Relaxed surfaces of Zr11N10Pb2 (P-3m1)

Miller indices refer to the conventional cell with roughly a = 3.2 Å, c = 35.8 Å. A slab's termination, or an adsorbate's site, needn't be the most stable one. Unless it was free, the lattice is the bulk crystal's, which may come from another functional.

A (0001) slab (10 N, 2 Pb and 11 Zr atoms), relaxed in r2SCAN:
23
Lattice="3.2346 0 0 -1.6173 2.8012 0 0 0 47.1096" pbc="T T F"
Pb 0 0 7.488
Zr 1.617 0.934 10.187
N 0 1.867 11.501
Zr 0 0 12.78
N 1.617 0.934 14.087
Zr 0 1.867 15.505
N 1.617 0.934 16.913
Zr 0 0 18.167
N 0 1.867 19.455
Zr 1.617 0.934 20.871
N 0 1.867 22.286
Zr 0 0 23.555
N 1.617 0.934 24.823
Zr 0 1.867 26.239
N 1.617 0.934 27.655
Zr 0 0 28.943
N 0 1.867 30.196
Zr 1.617 0.934 31.605
N 0 1.867 33.022
Zr 0 0 34.329
N 1.617 0.934 35.608
Zr 0 1.867 36.923
Pb 0 0 39.621

A (10-11) slab (40 N, 8 Pb and 44 Zr atoms), relaxed in r2SCAN with the first 38 atoms held:
92
Lattice="3.2346 0 0 1.6173 35.8675 0 0 0 28.3587" pbc="T T F"
Zr 3.235 24.474 11.942
N 3.235 0.681 11.951
Zr 1.617 12.822 11.966
N 3.235 3.505 12.172
Zr 3.235 29.842 12.362
Zr 3.235 7.441 12.481
N 3.235 11.427 12.793
N 1.617 23.128 12.773
Zr 3.235 35.211 12.783
Zr 1.617 27.114 13.085
Zr 1.617 4.712 13.204
N 1.617 31.05 13.394
Zr 1.617 10.081 13.624
Zr 3.235 21.732 13.6
N 1.617 33.874 13.615
Zr 3.235 1.947 13.924
N 3.235 25.624 13.905
Pb 1.617 15.349 14.037
N 3.235 28.446 14.126
N 3.235 5.891 14.233
Pb 1.617 18.987 14.322
Zr 3.235 32.389 14.435
N 3.235 8.712 14.454
N 1.617 0.462 14.744
Zr 1.617 24.256 14.735
Zr 3.235 12.604 14.758
N 1.617 3.286 14.965
Zr 1.617 29.624 15.155
Zr 1.617 7.222 15.273
N 1.617 11.208 15.586
N 3.235 22.909 15.566
Zr 1.617 34.992 15.576
Zr 3.235 26.895 15.878
Zr 3.235 4.494 15.996
N 3.235 30.831 16.186
Zr 3.235 9.862 16.417
Zr 1.617 21.514 16.393
N 3.235 33.655 16.408
Pb 1.617 14.956 7.57
Zr 1.617 27.539 7.753
N 3.235 26.094 8.314
N 3.235 28.915 8.537
Zr 3.235 2.37 8.598
N 1.617 0.895 9.167
Zr 3.235 12.786 9.232
Zr 1.617 24.792 9.223
N 1.617 3.734 9.398
Zr 1.617 30.015 9.644
N 3.235 23.373 9.881
N 1.617 11.509 9.964
Zr 1.617 35.502 10.074
Zr 3.235 27.343 10.328
Zr 3.235 4.843 10.491
N 3.235 31.253 10.605
Pb 3.235 15.527 10.772
Zr 1.617 22.102 10.774
N 3.235 34.124 10.823
Zr 3.235 10.301 10.947
N 1.617 25.857 11.102
Zr 1.617 2.161 11.175
Pb 3.235 19.381 11.273
N 1.617 28.68 11.312
N 1.617 6.072 11.449
Zr 1.617 32.619 11.578
N 1.617 8.917 11.736
N 1.617 25.419 16.623
Zr 1.617 1.717 16.781
N 1.617 28.264 16.91
N 1.617 5.656 17.046
Pb 3.235 14.955 17.085
Zr 1.617 32.175 17.184
N 1.617 8.479 17.256
Zr 3.235 24.035 17.412
N 3.235 0.212 17.535
Zr 1.617 12.234 17.585
Pb 3.235 18.809 17.586
N 3.235 3.083 17.754
Zr 3.235 29.493 17.868
Zr 3.235 6.993 18.03
Zr 3.235 34.702 18.285
N 1.617 22.827 18.394
N 3.235 10.964 18.478
Zr 1.617 4.321 18.715
N 1.617 30.602 18.961
Zr 1.617 9.544 19.136
Zr 3.235 21.55 19.126
N 1.617 33.441 19.192
N 3.235 5.421 19.822
Zr 3.235 31.966 19.761
N 3.235 8.243 20.044
Zr 1.617 6.797 20.606
Pb 1.617 19.38 20.789

A (10-10) slab (40 N, 8 Pb and 44 Zr atoms), relaxed in r2SCAN with the first 46 atoms held:
92
Lattice="3.2346 0 0 0 35.758 0 0 0 29.006" pbc="T T F"
N 1.617 1.268 12.169
N 1.617 4.101 12.169
Zr 1.617 8.049 12.169
N 1.617 12.047 12.169
Zr 1.617 22.384 12.169
N 1.617 26.288 12.169
N 1.617 29.118 12.169
Zr 1.617 33.074 12.169
Zr 0 0 13.102
Zr 0 5.385 13.102
Zr 0 10.77 13.102
Pb 0 16.055 13.102
Pb 0 19.703 13.102
Zr 0 24.988 13.102
Zr 0 30.373 13.102
Zr 1.617 2.684 14.036
N 1.617 6.64 14.036
N 1.617 9.47 14.036
Zr 1.617 13.374 14.036
N 1.617 23.711 14.036
Zr 1.617 27.709 14.036
N 1.617 31.657 14.036
N 1.617 34.49 14.036
N 0 1.268 14.97
N 0 4.101 14.97
Zr 0 8.049 14.97
N 0 12.047 14.97
Zr 0 22.384 14.97
N 0 26.288 14.97
N 0 29.118 14.97
Zr 0 33.074 14.97
Zr 1.617 0 15.904
Zr 1.617 5.385 15.904
Zr 1.617 10.77 15.904
Pb 1.617 16.055 15.904
Pb 1.617 19.703 15.904
Zr 1.617 24.988 15.904
Zr 1.617 30.373 15.904
Zr 0 2.684 16.837
N 0 6.64 16.837
N 0 9.47 16.837
Zr 0 13.374 16.837
N 0 23.711 16.837
Zr 0 27.709 16.837
N 0 31.657 16.837
N 0 34.49 16.837
Pb 0 15.175 6.704
Zr 1.617 13.12 8.512
Zr 1.617 2.679 8.697
Zr 1.617 27.676 8.71
N 0 11.909 9.345
N 0 1.252 9.384
N 0 4.104 9.385
N 0 26.264 9.395
N 0 29.114 9.377
Pb 1.617 15.972 9.822
Zr 1.617 0.064 10.389
Zr 1.617 5.298 10.387
Zr 1.617 10.785 10.417
Zr 1.617 25.03 10.398
Zr 1.617 30.307 10.391
N 0 6.601 11.246
Zr 0 13.394 11.224
N 0 23.654 11.185
Zr 0 2.679 11.28
N 0 9.465 11.313
Zr 0 27.694 11.28
N 0 31.621 11.261
N 0 34.516 11.257
N 1.617 1.242 17.749
N 1.617 4.137 17.745
Zr 1.617 8.063 17.726
N 1.617 26.293 17.693
Zr 1.617 33.078 17.726
N 1.617 12.104 17.821
Zr 1.617 22.364 17.782
N 1.617 29.157 17.76
Zr 0 5.451 18.615
Zr 0 10.728 18.608
Zr 0 24.973 18.589
Zr 0 30.46 18.619
Zr 0 35.694 18.618
Pb 0 19.786 19.184
N 1.617 6.644 19.629
N 1.617 9.494 19.611
N 1.617 31.654 19.621
N 1.617 34.506 19.622
N 1.617 23.849 19.661
Zr 0 8.082 20.296
Zr 0 33.079 20.309
Zr 0 22.638 20.494
Pb 1.617 20.583 22.302

A (10-13) slab (40 N, 8 Pb and 44 Zr atoms), relaxed in r2SCAN with the first 58 atoms held:
92
Lattice="3.2346 0 0 1.6173 36.7322 0 0 0 30.4996" pbc="T T F"
N 3.235 32.72 11.778
N 1.617 21.587 12.039
Pb 1.617 13.706 12.106
Zr 3.235 2.679 12.391
Zr 3.235 10.883 12.401
Zr 1.617 31.129 12.363
Zr 3.235 20.082 12.645
Zr 3.235 28.286 12.654
Zr 3.235 36.568 12.682
Pb 1.617 17.258 12.94
N 1.617 9.378 13.007
Zr 1.617 25.479 12.954
N 1.617 34.976 13.268
N 3.235 23.882 13.538
N 1.617 3.687 13.588
Zr 3.235 7.921 13.623
N 3.235 1.001 13.916
N 1.617 29.322 13.857
Zr 3.235 33.528 13.886
Zr 1.617 22.403 14.149
N 1.617 6.442 14.235
N 3.235 26.637 14.185
N 1.617 32.079 14.505
Zr 3.235 4.845 14.819
Pb 3.235 13.066 14.832
N 3.235 20.946 14.766
Zr 1.617 2.038 15.118
Zr 1.617 10.242 15.128
Zr 3.235 30.488 15.09
Zr 1.617 19.441 15.372
Zr 1.617 27.645 15.381
Zr 1.617 35.927 15.409
N 3.235 8.737 15.733
Pb 3.235 16.617 15.667
Zr 3.235 24.838 15.681
N 3.235 34.335 15.994
N 3.235 3.046 16.314
N 1.617 23.241 16.265
Zr 1.617 7.28 16.35
N 1.617 0.36 16.642
N 3.235 28.682 16.584
Zr 1.617 32.887 16.613
Zr 3.235 21.762 16.876
N 1.617 25.996 16.912
N 3.235 5.801 16.962
N 3.235 31.439 17.232
Zr 1.617 4.204 17.546
N 1.617 20.305 17.493
Pb 1.617 12.425 17.559
Zr 3.235 1.397 17.845
Zr 1.617 29.847 17.817
Zr 3.235 9.601 17.855
Zr 3.235 18.8 18.098
Zr 3.235 27.004 18.108
Zr 3.235 35.286 18.136
Pb 1.617 15.976 18.394
N 1.617 8.096 18.46
N 1.617 33.695 18.721
Zr 1.617 26.705 7.758
N 3.235 25.193 8.096
N 3.235 27.951 8.743
Zr 1.617 23.772 8.799
N 3.235 22.264 9.227
Pb 3.235 18.125 9.929
Zr 1.617 20.874 9.91
Zr 1.617 28.867 10.003
Zr 3.235 0.435 10.196
Zr 3.235 26.118 10.273
N 3.235 35.611 10.537
N 1.617 24.525 10.815
N 1.617 1.689 11.174
N 3.235 29.93 11.153
Zr 1.617 34.212 11.256
Zr 3.235 23.012 11.448
N 1.617 27.292 11.444
N 1.617 2.39 19.055
Zr 3.235 6.671 19.052
Zr 3.235 32.203 19.244
N 1.617 27.994 19.326
N 1.617 36.485 19.346
N 1.617 5.157 19.684
N 1.617 30.804 19.963
Zr 3.235 3.564 20.227
Zr 3.235 29.248 20.304
Zr 1.617 0.815 20.497
Zr 1.617 8.809 20.589
Pb 3.235 11.558 20.571
N 3.235 7.418 21.273
Zr 1.617 5.911 21.701
N 3.235 1.732 21.756
N 3.235 4.489 22.403
Zr 1.617 2.977 22.741
